Relaxed structures from a DFT study of Bi on W's site in W (Im-3m)

They can include metastable forms and reference structures, such as a clean host or a free molecule. Learned potentials proposed many of the starting structures, and made any amorphous part.

A periodic cell (BiW215), relaxed in r2SCAN:
216
Lattice="-9.507 9.507 9.507 9.507 -9.507 9.507 9.507 9.507 -9.507" pbc="T T T"
W 7.873 7.873 -7.873
W 6.334 6.334 -6.334
W 9.507 6.326 -6.326
W 6.326 9.507 -6.326
W 4.753 4.753 -4.753
W 7.923 4.753 -4.753
W 11.091 4.753 -4.753
W 4.753 7.923 -4.753
W 4.753 11.091 -4.753
W 7.92 7.92 -4.739
W 3.173 3.173 -3.173
W 6.337 3.169 -3.169
W 9.507 3.168 -3.168
W 12.677 3.169 -3.169
W 3.169 6.337 -3.169
W 6.338 6.338 -3.17
W 9.507 6.337 -3.165
W 3.168 9.507 -3.168
W 6.337 9.507 -3.165
W 3.169 12.677 -3.169
W 1.634 1.634 -1.634
W 4.768 1.587 -1.587
W 7.924 1.584 -1.584
W 11.09 1.584 -1.584
W 14.246 1.587 -1.587
W 1.587 4.768 -1.587
W 4.754 4.754 -1.584
W 7.922 4.753 -1.585
W 11.092 4.753 -1.585
W 1.584 7.924 -1.584
W 4.753 7.922 -1.585
W 7.923 7.923 -1.583
W 1.584 11.09 -1.584
W 4.753 11.092 -1.585
W 1.587 14.246 -1.587
Bi 0 0 0
W 3.183 0 0
W 6.334 0 0
W 9.507 0 0
W 12.68 0 0
W 15.831 0 0
W 0 3.183 0
W 3.18 3.18 0
W 6.342 3.17 0
W 9.507 3.169 0
W 12.672 3.17 0
W 0 6.334 0
W 3.17 6.342 0
W 6.339 6.339 0
W 9.507 6.338 0
W 0 9.507 0
W 3.169 9.507 0
W 6.338 9.507 0
W 0 12.68 0
W 3.17 12.672 0
W 0 15.831 0
W 1.634 -1.634 1.634
W 4.768 -1.587 1.587
W 7.924 -1.584 1.584
W 11.09 -1.584 1.584
W 14.246 -1.587 1.587
W -1.634 1.634 1.634
W 1.634 1.634 1.634
W 4.768 1.587 1.587
W 7.924 1.584 1.584
W 11.09 1.584 1.584
W 14.246 1.587 1.587
W -1.587 4.768 1.587
W 1.587 4.768 1.587
W 4.754 4.754 1.584
W 7.922 4.753 1.585
W 11.092 4.753 1.585
W -1.584 7.924 1.584
W 1.584 7.924 1.584
W 4.753 7.922 1.585
W 7.923 7.923 1.583
W -1.584 11.09 1.584
W 1.584 11.09 1.584
W 4.753 11.092 1.585
W -1.587 14.246 1.587
W 1.587 14.246 1.587
W 3.173 -3.173 3.173
W 6.337 -3.169 3.169
W 9.507 -3.168 3.168
W 12.677 -3.169 3.169
W 0 0 3.183
W 3.18 0 3.18
W 6.342 0 3.17
W 9.507 0 3.169
W 12.672 0 3.17
W -3.173 3.173 3.173
W 0 3.18 3.18
W 3.173 3.173 3.173
W 6.337 3.169 3.169
W 9.507 3.168 3.168
W 12.677 3.169 3.169
W -3.169 6.337 3.169
W 0 6.342 3.17
W 3.169 6.337 3.169
W 6.338 6.338 3.17
W 9.507 6.337 3.165
W -3.168 9.507 3.168
W 0 9.507 3.169
W 3.168 9.507 3.168
W 6.337 9.507 3.165
W -3.169 12.677 3.169
W 0 12.672 3.17
W 3.169 12.677 3.169
W 7.92 7.92 4.739
W 4.753 -4.753 4.753
W 7.923 -4.753 4.753
W 11.091 -4.753 4.753
W 1.587 -1.587 4.768
W 4.754 -1.584 4.754
W 7.922 -1.585 4.753
W 11.092 -1.585 4.753
W -1.587 1.587 4.768
W 1.587 1.587 4.768
W 4.754 1.584 4.754
W 7.922 1.585 4.753
W 11.092 1.585 4.753
W -4.753 4.753 4.753
W -1.584 4.754 4.754
W 1.584 4.754 4.754
W 4.753 4.753 4.753
W 7.923 4.753 4.753
W 11.091 4.753 4.753
W -4.753 7.923 4.753
W -1.585 7.922 4.753
W 1.585 7.922 4.753
W 4.753 7.923 4.753
W -4.753 11.091 4.753
W -1.585 11.092 4.753
W 1.585 11.092 4.753
W 4.753 11.091 4.753
W 6.334 -6.334 6.334
W 9.507 -6.326 6.326
W 3.169 -3.169 6.337
W 6.338 -3.17 6.338
W 9.507 -3.165 6.337
W 0 0 6.334
W 3.17 0 6.342
W 6.339 0 6.339
W 9.507 0 6.338
W -3.169 3.169 6.337
W 0 3.17 6.342
W 3.169 3.169 6.337
W 6.338 3.17 6.338
W 9.507 3.165 6.337
W -6.334 6.334 6.334
W -3.17 6.338 6.338
W 0 6.339 6.339
W 3.17 6.338 6.338
W 6.334 6.334 6.334
W 9.507 6.326 6.326
W -6.326 9.507 6.326
W -3.165 9.507 6.337
W 0 9.507 6.338
W 3.165 9.507 6.337
W 6.326 9.507 6.326
W 7.873 -7.873 7.873
W 4.753 -4.753 7.923
W 7.92 -4.739 7.92
W 1.584 -1.584 7.924
W 4.753 -1.585 7.922
W 7.923 -1.583 7.923
W -1.584 1.584 7.924
W 1.584 1.584 7.924
W 4.753 1.585 7.922
W 7.923 1.583 7.923
W 7.92 4.739 7.92
W -4.753 4.753 7.923
W -1.585 4.753 7.922
W 1.585 4.753 7.922
W 4.753 4.753 7.923
W -7.873 7.873 7.873
W -4.739 7.92 7.92
W -1.583 7.923 7.923
W 1.583 7.923 7.923
W 4.739 7.92 7.92
W 7.873 7.873 7.873
W 6.326 -6.326 9.507
W 3.168 -3.168 9.507
W 6.337 -3.165 9.507
W 0 0 9.507
W 3.169 0 9.507
W 6.338 0 9.507
W -3.168 3.168 9.507
W 0 3.169 9.507
W 3.168 3.168 9.507
W 6.337 3.165 9.507
W -6.326 6.326 9.507
W -3.165 6.337 9.507
W 0 6.338 9.507
W 3.165 6.337 9.507
W 6.326 6.326 9.507
W 4.753 -4.753 11.091
W 1.584 -1.584 11.09
W 4.753 -1.585 11.092
W -1.584 1.584 11.09
W 1.584 1.584 11.09
W 4.753 1.585 11.092
W -4.753 4.753 11.091
W -1.585 4.753 11.092
W 1.585 4.753 11.092
W 4.753 4.753 11.091
W 3.169 -3.169 12.677
W 0 0 12.68
W 3.17 0 12.672
W -3.169 3.169 12.677
W 0 3.17 12.672
W 3.169 3.169 12.677
W 1.587 -1.587 14.246
W -1.587 1.587 14.246
W 1.587 1.587 14.246
W 0 0 15.831
